Relaxed point defects in Bi2MnSe4 (C2/m)

Each is one defect in a periodic cell, named by the atoms that it adds and removes. Nearby atoms may have rearranged, and its site needn't be the most stable one. Unless it was free, the lattice is the bulk crystal's, which may come from another functional.

One Mn vacancy (Bi24Mn11Se48, net moment 5.4 μB), relaxed in r2SCAN+rVV10:
83
Lattice="-6.6107 10.1418 -0.0009 -19.8321 6.0851 -0.0026 -19.8093 20.2835 13.778" pbc="T T T"
Mn -13.203 8.119 0.019
Mn -19.844 10.155 0.006
Mn -13.192 12.177 0.018
Se -4.926 3.983 0.581
Se -11.489 6.036 0.621
Se -17.937 8.254 0.604
Se -18.054 12.174 0.587
Se -24.633 14.094 0.624
Se -11.384 10.123 0.651
Bi -9.387 8.2 1.943
Bi -16.125 10.133 1.861
Bi -22.774 12.243 1.884
Bi -16.093 14.227 1.915
Bi -22.803 16.265 1.852
Bi -9.333 12.136 1.965
Se -14.098 12.233 2.347
Se -27.275 16.224 2.274
Se -7.532 6.083 2.371
Se -14.209 8.09 2.386
Se -20.721 10.151 2.4
Se -20.852 14.207 2.36
Se -10.915 10.135 4.434
Se -17.51 12.169 4.423
Se -24.158 14.191 4.414
Se -17.536 16.224 4.425
Se -24.148 18.249 4.413
Se -30.734 20.281 4.448
Bi -26.057 16.22 5.036
Bi -12.75 12.165 5.102
Bi -19.364 14.196 5.108
Bi -19.395 18.261 5.114
Bi -25.966 20.275 5.098
Bi -32.588 22.3 5.114
Se -14.849 14.182 6.101
Se -21.459 16.221 6.103
Se -14.85 18.247 6.092
Se -28.054 18.255 6.108
Se -21.432 20.273 6.138
Se -28.06 22.316 6.139
Mn -23.142 14.211 6.881
Mn -16.521 16.213 6.877
Mn -23.128 18.251 6.886
Mn -29.735 20.285 6.897
Mn -16.514 20.276 6.888
Mn -23.117 22.289 6.893
Se -24.821 16.226 7.64
Se -18.197 14.185 7.652
Se -31.413 18.247 7.66
Se -18.199 18.248 7.669
Se -24.791 20.279 7.672
Se -31.418 22.312 7.672
Bi -13.684 14.202 8.661
Bi -20.28 16.225 8.676
Bi -26.855 18.24 8.661
Bi -20.213 20.277 8.734
Bi -26.899 22.304 8.68
Bi -33.485 24.339 8.66
Se -15.516 16.221 9.332
Se -28.728 20.27 9.344
Se -28.74 24.332 9.35
Se -35.332 26.367 9.338
Se -22.109 18.25 9.36
Se -22.116 22.303 9.366
Se -32.131 24.311 11.371
Se -25.51 26.369 11.369
Se -32.062 28.423 11.408
Se -38.727 30.425 11.387
Se -18.944 20.297 11.5
Se -25.471 22.278 11.463
Bi -30.201 22.339 11.823
Bi -36.884 24.359 11.83
Bi -36.864 28.311 11.791
Bi -23.464 20.248 11.93
Bi -23.466 24.275 11.919
Bi -30.119 26.411 11.918
Se -34.85 26.4 13.143
Se -28.273 28.308 13.142
Se -21.616 22.403 13.158
Se -28.232 24.352 13.161
Se -34.673 30.57 13.198
Se -41.436 32.421 13.174
Mn -26.422 26.359 13.749
Mn -33.053 24.369 13.759

One Bi vacancy (Bi23Mn12Se48, net moment 1 μB), relaxed in r2SCAN+rVV10:
83
Lattice="-6.6107 10.1418 -0.0009 -19.8321 6.0851 -0.0026 -19.8093 20.2835 13.778" pbc="T T T"
Mn -6.578 2.08 0.001
Mn -19.872 10.186 0.034
Mn -13.216 8.153 0.053
Mn -26.474 16.256 0.083
Se -4.834 4.086 0.62
Se -11.452 6.104 0.631
Se -11.439 10.172 0.624
Se -18.044 12.203 0.601
Se -24.643 14.205 0.6
Se -18.067 8.144 0.658
Bi -9.408 8.231 1.948
Bi -16.099 10.249 1.892
Bi -16.117 14.28 1.914
Bi -22.732 16.208 1.935
Bi -9.395 12.165 2.002
Bi -22.761 12.256 2.026
Se -7.557 6.124 2.365
Se -14.245 8.144 2.447
Se -14.176 12.231 2.39
Se -20.773 14.219 2.397
Se -20.781 10.183 2.471
Se -27.341 16.257 2.526
Se -24.039 14.035 4.259
Se -10.923 10.145 4.405
Se -17.5 12.038 4.442
Se -17.501 16.197 4.39
Se -30.818 20.217 4.406
Se -24.364 17.686 5.008
Bi -32.567 22.421 5.042
Bi -12.774 12.186 5.083
Bi -19.295 14.148 5.095
Bi -19.343 18.219 5.09
Bi -26.055 20.191 5.23
Se -21.321 16.15 6.048
Se -14.81 18.27 6.047
Se -14.854 14.159 6.114
Se -28.13 18.284 6.136
Se -27.983 22.207 6.07
Se -21.526 20.138 6.156
Mn -23.071 14.145 6.652
Mn -9.858 10.095 6.829
Mn -16.425 16.3 6.821
Mn -29.744 20.239 6.869
Mn -23.115 22.293 6.9
Se -24.718 16.492 7.004
Mn -23.003 18.314 7.017
Se -31.382 22.325 7.604
Se -11.641 12.116 7.681
Se -18.169 14.186 7.682
Se -18.192 18.238 7.656
Se -24.829 20.312 7.763
Bi -13.61 14.185 8.613
Bi -20.225 16.157 8.62
Bi -26.959 18.274 8.631
Bi -33.527 24.346 8.554
Bi -20.228 20.276 8.708
Bi -26.89 22.324 8.676
Se -28.824 24.368 9.188
Se -15.421 16.314 9.32
Se -22.145 18.188 9.333
Se -35.37 26.347 9.325
Se -28.737 20.261 9.381
Se -22.069 22.318 9.362
Se -25.425 26.388 11.344
Se -18.864 20.299 11.429
Se -25.457 22.346 11.371
Se -32.085 24.362 11.355
Se -32.097 28.413 11.404
Se -38.698 30.439 11.4
Bi -30.181 22.344 11.846
Bi -23.574 20.296 11.88
Bi -36.734 24.355 11.862
Bi -23.503 24.362 11.929
Bi -30.178 26.386 11.901
Bi -36.785 28.428 11.902
Se -21.596 22.336 13.21
Se -28.222 24.364 13.159
Se -34.829 26.395 13.203
Se -28.198 28.428 13.168
Se -34.813 30.455 13.173
Se -41.433 32.476 13.195
Mn -26.405 26.364 13.738
Mn -33.044 24.366 13.757
